Relaxed structures from a DFT study of the gas-phase ligand exchange HfCl4 + Al(CH3)3 → Hf(CH3)Cl3 + Al(CH3)2Cl

They can include metastable forms and fragments. Learned potentials proposed many of the starting structures.

A free molecule (1 C, 3 Cl, 3 H and 1 Hf atoms, singlet), relaxed in ωB97X-D3(BJ):
8
pbc="F F F"
Hf -0.207 0.946 -0.247
C 0.243 -1.111 0.29
H -0.02 -1.8 -0.533
H 1.319 -1.235 0.508
H -0.325 -1.418 1.186
Cl -2.498 0.999 -0.655
Cl 0.421 2.226 1.594
Cl 1.068 1.392 -2.143

The products' complex (1 Al, 3 C, 4 Cl, 9 H and 1 Hf atoms, singlet), relaxed in ωB97X-D3(BJ):
18
pbc="F F F"
Hf -0.204 1.555 1.655
Cl 0.394 3.817 1.662
Cl -1.543 -0.494 0.906
Cl -1.509 1.523 3.595
Cl 0.07 1.657 -0.883
Al -0.607 -0.516 -1.187
C 0.979 -1.629 -1.097
H 1.608 -1.382 -0.226
H 0.715 -2.698 -1.019
H 1.604 -1.514 -1.999
C -2.035 -0.536 -2.496
H -2.803 0.223 -2.276
H -1.652 -0.336 -3.511
H -2.536 -1.518 -2.526
C 1.633 0.589 2.268
H 2.398 0.681 1.477
H 1.463 -0.482 2.473
H 2.025 1.06 3.185

An intermediate (1 Al, 3 C, 4 Cl, 9 H and 1 Hf atoms, singlet), relaxed in ωB97X-D3(BJ):
18
pbc="F F F"
Hf 0.542 0.146 -1.956
Cl 1.881 1.364 -0.082
Cl -1.148 -1.209 -2.855
Cl 2.489 -0.798 -2.851
Cl 0.359 2.107 -3.223
Al 0.148 0.207 0.778
C -0.127 0.252 2.69
H 0.747 -0.148 3.23
H -0.295 1.28 3.048
H -1.003 -0.349 2.985
C 0.611 -1.578 -0.032
H 0.955 -2.028 -0.978
H -0.277 -2.172 0.248
H 1.428 -1.826 0.67
C -1.293 1.028 -0.365
H -2.163 0.41 -0.082
H -1.357 1.986 0.182
H -1.497 1.327 -1.407
